Relaxed surfaces of WNb35N18 (Cm)

Miller indices refer to the conventional cell with roughly a = 15.9 Å, b = 9.2 Å, c = 9.9 Å, beta = 90.0°. A slab's termination, or an adsorbate's site, needn't be the most stable one. Unless it was free, the lattice is the bulk crystal's, which may come from another functional.

A (11-1) slab (36 N, 70 Nb and 2 W atoms), relaxed in r2SCAN with the first 41 atoms held:
108
Lattice="9.176 0 0 -4.5791 12.7271 0 0 0 26.7843" pbc="T T F"
Nb -1.521 5.668 11.095
Nb 1.535 5.675 11.095
Nb 4.594 5.668 11.1
N -1.535 10.787 11.537
N 1.533 10.787 11.539
N 4.592 1.654 12.047
Nb -0.008 3.138 11.968
Nb 3.06 3.169 11.969
Nb 6.128 3.158 11.957
Nb 3.052 0.143 12.131
Nb 6.128 0.14 12.121
Nb -0.018 0.154 12.13
N 3.055 5.244 12.573
N 6.125 5.236 12.571
Nb -3.059 10.36 13.011
Nb -0.002 10.359 13.007
Nb 3.056 10.353 13.015
N 4.595 8.839 13.087
Nb 0.01 7.323 13.169
Nb 3.073 7.317 13.184
Nb 6.131 7.325 13.161
N -3.058 12.439 13.6
N 3.059 12.435 13.605
Nb -1.525 4.814 14.042
Nb 4.588 4.835 14.044
N 0 3.304 14.121
Nb 1.543 4.814 14.068
Nb 1.522 1.786 14.209
Nb 4.581 1.795 14.202
Nb 7.638 1.789 14.218
N -1.521 6.89 14.644
N 1.556 6.893 14.659
Nb -1.53 12.01 15.079
Nb 1.528 12.012 15.079
Nb 4.587 12.014 15.073
Nb -1.524 8.972 15.241
Nb 1.533 8.981 15.234
Nb 4.589 8.956 15.238
N 0.001 10.493 15.159
N 3.053 1.368 15.675
N 6.104 1.366 15.681
N -1.579 7.544 7.61
N 1.585 7.539 7.611
N 0.014 11.033 7.809
Nb 4.618 12.344 7.945
Nb -1.543 9.479 8.075
Nb 1.538 9.473 8.084
Nb 4.587 9.724 8.088
Nb -1.517 12.616 8.051
Nb 1.591 12.61 8.087
N 3.03 1.86 8.479
N 6.193 1.866 8.502
N 4.599 5.411 8.828
Nb 0.004 7.024 8.766
Nb 3.057 6.989 8.859
Nb 6.126 6.994 8.858
Nb 3.096 3.849 9.109
Nb 6.112 3.842 9.105
Nb 0.005 4.159 9.152
N -3.078 9.084 9.467
N 3.078 9.079 9.468
Nb 1.467 1.525 9.867
W 7.686 1.498 9.895
Nb 4.598 1.565 9.91
N 4.568 12.725 9.996
Nb -3.05 11.212 10.102
Nb -0.003 11.176 10.063
Nb 3.05 11.213 10.103
N 7.655 3.543 10.493
N 1.534 3.585 10.503
Nb -1.529 8.694 10.936
Nb 1.531 8.698 10.937
Nb 4.588 8.698 10.932
N 0.002 7.19 10.986
W 3.061 6.444 16.132
Nb 0.016 6.53 16.134
Nb 6.122 6.456 16.12
N 4.559 4.969 16.219
Nb -0.015 3.433 16.283
Nb 6.108 3.448 16.264
Nb 3.045 3.452 16.26
N 3.052 8.536 16.7
N -3.062 8.562 16.733
Nb 1.521 0.962 17.111
Nb 7.633 0.958 17.119
Nb 4.576 0.977 17.153
N 4.585 12.194 17.202
Nb -3.109 10.632 17.319
Nb -0.001 10.585 17.31
Nb 3.108 10.629 17.325
N 1.516 3.071 17.765
N 7.639 3.072 17.769
Nb 4.561 7.852 18.052
Nb -1.497 8.288 18.115
Nb 1.489 8.286 18.101
Nb -1.517 5.162 18.242
Nb 1.533 5.171 18.191
Nb 4.6 5.03 18.346
N 0.007 6.735 18.393
N -1.592 10.295 18.73
N 1.587 10.29 18.728
Nb -0.008 2.57 19.145
Nb 3.083 2.606 19.073
Nb 6.074 2.601 19.08
Nb -1.539 12.268 19.182
Nb 1.534 12.265 19.18
Nb 4.59 12.642 19.257
N 4.576 1.09 19.427

A (201) slab (36 N, 70 Nb and 2 W atoms), relaxed in r2SCAN with the first 41 atoms held:
108
Lattice="9.173 0 0 -4.5865 12.7417 0 0 0 26.7671" pbc="T T F"
N -3.06 10.291 11.108
N 3.06 10.291 11.108
Nb 0 5.185 11.534
Nb 3.07 5.173 11.518
Nb 6.103 5.173 11.518
N 4.586 6.7 11.611
Nb 0 8.212 11.699
Nb 3.055 8.211 11.701
Nb 6.118 8.211 11.701
N 3.081 3.098 12.109
N 6.092 3.098 12.109
Nb -1.529 10.726 12.576
Nb 1.529 10.726 12.576
Nb 4.586 10.722 12.583
N 0 12.249 12.648
Nb 0 1.017 12.723
Nb 3.068 1.029 12.718
Nb 6.105 1.029 12.718
N -1.533 8.645 13.172
N 1.533 8.645 13.172
Nb 1.531 3.528 13.595
Nb 4.586 3.531 13.604
Nb 7.641 3.528 13.595
N 0 5.043 13.685
Nb 4.586 6.549 13.765
Nb -1.53 6.563 13.771
Nb 1.53 6.563 13.771
N 1.531 1.442 14.189
N 7.642 1.442 14.189
Nb 0 9.062 14.638
Nb -3.059 9.07 14.661
Nb 3.059 9.07 14.661
N 4.586 10.587 14.759
Nb -3.068 12.109 14.81
Nb 0 12.106 14.799
Nb 3.068 12.109 14.81
N 3.061 6.984 15.238
N 6.112 6.984 15.238
Nb 0 1.882 15.663
Nb 3.058 1.869 15.664
Nb 6.115 1.869 15.664
N 4.586 10.031 7.351
Nb 0 8.853 7.515
Nb -3.048 8.481 7.581
Nb 3.048 8.481 7.581
Nb 0 11.503 7.635
Nb -3.097 11.547 7.709
Nb 3.097 11.547 7.709
N 3.012 6.509 8.044
N 6.161 6.509 8.044
Nb 0 1.228 8.428
N 4.586 2.934 8.427
Nb 3.079 1.359 8.572
Nb 6.094 1.359 8.572
Nb 0 4.106 8.709
Nb 3.096 4.497 8.667
Nb 6.077 4.497 8.667
N -1.523 12.003 9.011
N 1.523 12.003 9.011
Nb -1.48 6.842 9.442
Nb 1.48 6.842 9.442
Nb 4.586 6.814 9.462
N 0 8.402 9.571
Nb 4.586 9.902 9.628
Nb -1.531 9.895 9.663
Nb 1.531 9.895 9.663
N -1.53 4.769 10.05
N 1.53 4.769 10.05
N 0 1.143 10.549
Nb -3.061 12.371 10.517
Nb 0 12.39 10.492
Nb 3.061 12.371 10.517
Nb 1.556 2.648 10.638
Nb 7.617 2.648 10.638
W 4.586 2.773 10.617
N 4.586 3.385 15.783
Nb 0 4.894 15.841
Nb 3.058 4.893 15.839
Nb 6.115 4.893 15.839
N -1.534 12.517 16.277
N 1.534 12.517 16.277
Nb -1.538 7.4 16.675
Nb 1.538 7.4 16.675
Nb 4.586 7.393 16.711
N 0 8.906 16.769
W 4.586 10.5 16.832
Nb -1.502 10.441 16.87
Nb 1.502 10.441 16.87
N -1.512 5.277 17.309
N 1.512 5.277 17.309
Nb 1.483 0.045 17.639
Nb 7.69 0.045 17.639
Nb 4.586 0.356 17.624
N 0 1.616 17.946
Nb 1.535 3.189 17.917
Nb 7.638 3.189 17.917
Nb 4.586 3.209 18.004
N -3.069 10.796 18.255
N 3.069 10.796 18.255
Nb 3.047 5.676 18.697
Nb 6.126 5.676 18.697
Nb 0 5.898 18.695
Nb -3.067 8.827 18.699
Nb 3.067 8.827 18.699
Nb 0 8.514 18.815
N 4.586 7.231 18.967
N 3.011 3.745 19.162
N 6.162 3.745 19.162

A (112) slab (54 N, 105 Nb and 3 W atoms), relaxed in r2SCAN with the first 68 atoms held:
162
Lattice="9.176 0 0 0.0181 18.753 0 0 0 27.3317" pbc="T T F"
Nb 1.558 8.025 11.494
Nb 4.613 8.017 11.491
Nb 7.676 8.003 11.484
Nb 3.069 17.394 11.512
Nb 6.132 17.393 11.504
Nb 9.189 17.391 11.486
N 0.012 0.795 11.605
N 4.606 10.17 11.605
Nb 3.072 2.948 11.716
Nb 0.004 2.954 11.685
Nb 6.14 2.962 11.706
Nb 1.546 12.32 11.717
Nb 4.605 12.325 11.72
Nb 7.664 12.321 11.715
N 1.54 4.354 12.306
N 7.664 4.376 12.278
N 3.077 13.736 12.306
N 6.136 13.74 12.31
Nb 0.016 5.776 12.877
Nb 3.079 5.771 12.893
Nb 6.136 5.776 12.903
Nb 1.567 15.161 12.904
Nb 4.597 15.15 12.916
Nb 7.667 15.151 12.905
N 0.022 7.926 13.006
N 4.588 17.303 13.04
Nb 1.555 0.676 13.111
Nb 4.6 0.697 13.134
Nb 7.663 0.702 13.114
Nb 0.014 10.077 13.119
Nb 3.074 10.074 13.118
Nb 6.135 10.079 13.126
N 3.067 2.112 13.709
N 6.137 2.115 13.701
N 1.543 11.485 13.716
N 7.668 11.49 13.718
Nb 1.547 3.531 14.306
Nb 4.606 3.527 14.297
Nb 7.667 3.531 14.298
Nb 0.02 12.905 14.311
Nb 3.077 12.889 14.303
Nb 6.137 12.899 14.301
N 4.604 5.679 14.413
N 0.031 15.062 14.416
Nb 1.544 7.828 14.526
Nb 4.601 7.832 14.526
Nb 7.659 7.825 14.519
Nb 0.049 17.21 14.525
W 3.117 17.232 14.527
Nb 6.136 17.22 14.53
N 3.068 9.243 15.119
N 6.136 9.242 15.118
N 1.586 18.604 15.109
N 7.685 18.62 15.108
Nb 0.022 1.283 15.706
Nb 3.085 1.268 15.698
Nb 6.143 1.29 15.709
Nb 1.541 10.658 15.719
Nb 4.598 10.656 15.701
Nb 7.654 10.659 15.727
N 0.015 3.435 15.82
N 4.615 12.813 15.819
Nb 0.014 5.591 15.934
Nb 3.073 5.586 15.929
Nb 6.131 5.585 15.932
Nb 1.567 14.98 15.92
Nb 4.607 14.972 15.9
Nb 7.675 14.966 15.93
Nb 3.164 0.346 7.703
Nb 0.008 0.383 7.662
Nb 6.022 0.371 7.715
N 4.617 7.747 7.654
Nb 1.453 9.718 7.7
Nb 4.609 9.749 7.659
Nb 7.765 9.718 7.702
N 0.018 17.135 7.656
N 7.661 1.824 7.94
N 3.086 11.186 7.948
N 6.126 11.185 7.949
N 1.53 1.815 7.95
Nb 4.608 12.568 8.746
Nb 2.944 3.034 8.849
Nb 0.003 3.189 8.759
Nb 7.545 12.402 8.849
Nb 6.277 3.058 8.874
N 9.146 5.263 8.896
Nb 9.18 7.305 8.907
Nb 3.106 7.441 8.908
Nb 6.117 7.431 8.916
Nb 1.67 12.406 8.852
N 4.604 14.643 8.854
Nb 4.604 16.69 8.89
Nb 1.525 16.836 8.92
Nb 7.691 16.831 8.917
N 1.527 8.809 9.526
N 7.683 8.812 9.531
N 3.108 18.195 9.543
N 6.112 18.191 9.54
Nb 1.501 0.847 10.063
Nb 7.689 0.844 10.063
Nb 4.595 0.891 10.118
Nb 3.115 10.224 10.061
Nb 6.105 10.224 10.069
Nb 0.021 10.262 10.109
N 4.604 3.056 10.169
N 0.018 12.425 10.176
Nb 1.553 5.175 10.298
W 7.645 5.169 10.29
Nb 3.055 14.545 10.288
Nb 6.155 14.545 10.291
Nb 4.616 5.198 10.361
Nb 0.017 14.571 10.356
N 3.079 6.604 10.896
N 6.16 6.582 10.9
N 1.55 15.982 10.903
N 7.659 15.981 10.907
N 1.543 6.997 16.526
N 7.658 6.997 16.525
N 3.092 16.393 16.485
N 6.144 16.368 16.517
Nb 0.01 8.41 17.109
Nb 1.589 17.813 17.143
Nb 4.618 17.788 17.066
Nb 7.655 17.811 17.134
N 4.607 1.181 17.246
Nb 3.044 8.438 17.151
Nb 6.17 8.449 17.157
Nb 4.601 3.338 17.343
Nb 1.513 3.37 17.339
Nb 7.691 3.364 17.335
N 0.012 10.564 17.263
Nb 0.035 12.733 17.34
Nb 3.114 12.744 17.331
Nb 6.103 12.761 17.333
N 3.083 4.793 17.886
N 6.121 4.788 17.884
N 1.553 14.176 17.873
N 7.684 14.175 17.898
W 7.493 10.618 18.447
Nb 1.519 6.132 18.479
Nb 7.684 6.121 18.477
Nb 4.603 6.277 18.534
Nb 3.131 15.5 18.455
Nb 6.117 15.517 18.47
Nb 0.035 15.66 18.528
Nb 2.96 1.191 18.583
Nb 6.237 1.19 18.592
N 4.596 8.32 18.575
Nb 1.617 10.595 18.626
N 0.033 17.702 18.571
Nb 0.01 1.043 18.667
Nb 4.605 10.416 18.673
N 6.15 11.759 19.447
N 1.526 2.422 19.454
N 7.675 2.427 19.453
N 3.103 11.81 19.451
Nb 0.015 3.868 19.663
Nb 3.102 3.891 19.735
Nb 6.105 3.894 19.736
Nb 4.646 13.226 19.666
Nb 7.749 13.217 19.718
Nb 1.562 13.301 19.739

A (10-1) slab (54 N, 105 Nb and 3 W atoms), relaxed in r2SCAN with the first 68 atoms held:
162
Lattice="9.173 0 0 0 18.7399 0 0 0 27.3378" pbc="T T F"
Nb 0 6.641 11.503
Nb 3.068 6.651 11.499
Nb 6.105 6.651 11.499
Nb 1.531 16.016 11.51
Nb 4.586 16.015 11.509
Nb 7.642 16.016 11.51
N 0 4.488 11.609
N 4.586 13.861 11.618
Nb 0 2.333 11.709
Nb 3.065 2.344 11.739
Nb 6.108 2.344 11.739
Nb 1.531 11.701 11.724
Nb 4.586 11.71 11.72
Nb 7.641 11.701 11.724
N 1.526 0.931 12.322
N 7.647 0.931 12.322
N 3.081 10.274 12.323
N 6.092 10.274 12.323
Nb 1.551 8.872 12.928
W 4.586 8.865 12.882
Nb 7.622 8.872 12.928
Nb 0 18.258 12.923
Nb 3.056 18.263 12.909
Nb 6.117 18.263 12.909
N 4.586 6.776 13.016
N 0 16.101 13.022
Nb 1.529 4.592 13.13
Nb 4.586 4.599 13.133
Nb 7.644 4.592 13.13
Nb 0 13.945 13.122
Nb 3.058 13.947 13.135
Nb 6.115 13.947 13.135
N 3.06 3.183 13.731
N 6.113 3.183 13.731
N 1.531 12.531 13.728
N 7.642 12.531 13.728
Nb 1.531 1.767 14.321
Nb 4.586 1.765 14.324
Nb 7.642 1.767 14.321
Nb 0 11.124 14.319
Nb 3.068 11.117 14.308
Nb 6.105 11.117 14.308
N 0 8.979 14.426
N 4.586 18.352 14.429
Nb 0 6.831 14.546
Nb 3.059 6.853 14.535
Nb 6.114 6.853 14.535
Nb 1.517 16.184 14.549
Nb 4.586 16.198 14.534
Nb 7.656 16.184 14.549
N 1.533 5.423 15.129
N 7.64 5.423 15.129
N 3.06 14.79 15.137
N 6.113 14.79 15.137
Nb 0 4.01 15.728
Nb 3.055 4.012 15.729
Nb 6.118 4.012 15.729
Nb 1.519 13.387 15.718
Nb 4.586 13.376 15.722
Nb 7.654 13.387 15.718
N 0 1.856 15.837
N 4.586 11.223 15.828
Nb 4.586 9.068 15.928
Nb 0 18.445 15.939
Nb 3.055 18.437 15.943
Nb 6.118 18.437 15.943
Nb 1.521 9.079 15.958
Nb 7.652 9.079 15.958
Nb 0 4.88 7.663
Nb 3.161 4.882 7.72
Nb 6.012 4.882 7.72
N 0 6.878 7.661
Nb 1.43 14.317 7.722
Nb 4.586 14.28 7.673
Nb 7.743 14.317 7.722
N 4.586 16.282 7.664
N 1.475 3.42 7.973
N 7.698 3.42 7.973
N 3.068 12.846 7.959
N 6.105 12.846 7.959
Nb 4.586 11.461 8.759
N 0 0.1 8.851
W 0 2.126 8.853
Nb 2.911 2.236 8.872
Nb 6.262 2.236 8.872
Nb 1.501 7.193 8.93
Nb 7.672 7.193 8.93
Nb 4.586 7.328 8.885
N 4.586 9.379 8.861
Nb 1.652 11.63 8.863
Nb 7.521 11.63 8.863
Nb 3.081 16.587 8.922
Nb 6.092 16.587 8.922
Nb 0 16.763 8.888
N 3.079 5.828 9.54
N 6.094 5.828 9.54
N 1.499 15.228 9.546
N 7.674 15.228 9.546
Nb 1.496 4.432 10.08
Nb 4.586 4.39 10.131
Nb 7.677 4.432 10.08
Nb 0 13.772 10.13
Nb 3.092 13.809 10.077
Nb 6.081 13.809 10.077
N 4.586 2.231 10.176
N 0 11.606 10.187
Nb 1.547 0.127 10.311
Nb 7.626 0.127 10.311
Nb 3.047 9.473 10.304
Nb 6.126 9.473 10.304
Nb 4.586 0.09 10.369
Nb 0 9.458 10.371
N 1.529 8.053 10.918
N 7.644 8.053 10.918
N 3.055 17.424 10.915
N 6.118 17.424 10.915
N 3.058 7.672 16.538
N 6.115 7.672 16.538
N 1.502 17.015 16.539
N 7.671 17.015 16.539
Nb 4.586 6.256 17.108
W 0 15.611 17.065
Nb 1.554 6.234 17.155
Nb 7.619 6.234 17.155
Nb 3.014 15.594 17.161
Nb 6.159 15.594 17.161
N 4.586 4.104 17.27
Nb 3.089 11.296 17.349
Nb 6.084 11.296 17.349
N 0 13.525 17.252
Nb 1.5 1.913 17.354
Nb 4.586 1.944 17.364
Nb 7.673 1.913 17.354
Nb 0 11.343 17.362
N 3.058 0.482 17.9
N 6.114 0.482 17.9
N 1.516 9.881 17.91
N 7.657 9.881 17.91
Nb 3.087 8.537 18.489
Nb 6.086 8.537 18.489
Nb 4.586 17.747 18.539
Nb 1.488 17.873 18.488
Nb 7.685 17.873 18.488
Nb 2.948 4.089 18.611
Nb 6.225 4.089 18.611
N 0 6.338 18.595
Nb 0 8.386 18.555
Nb 1.628 13.488 18.606
Nb 7.545 13.488 18.606
N 4.586 15.709 18.579
Nb 0 4.242 18.685
Nb 4.586 13.618 18.68
N 1.512 2.851 19.471
N 7.661 2.851 19.471
N 3.068 12.244 19.461
N 6.105 12.244 19.461
Nb 0 1.401 19.67
Nb 4.586 10.802 19.68
Nb 3.079 1.375 19.75
Nb 6.094 1.375 19.75
Nb 1.499 10.778 19.755
Nb 7.674 10.778 19.755
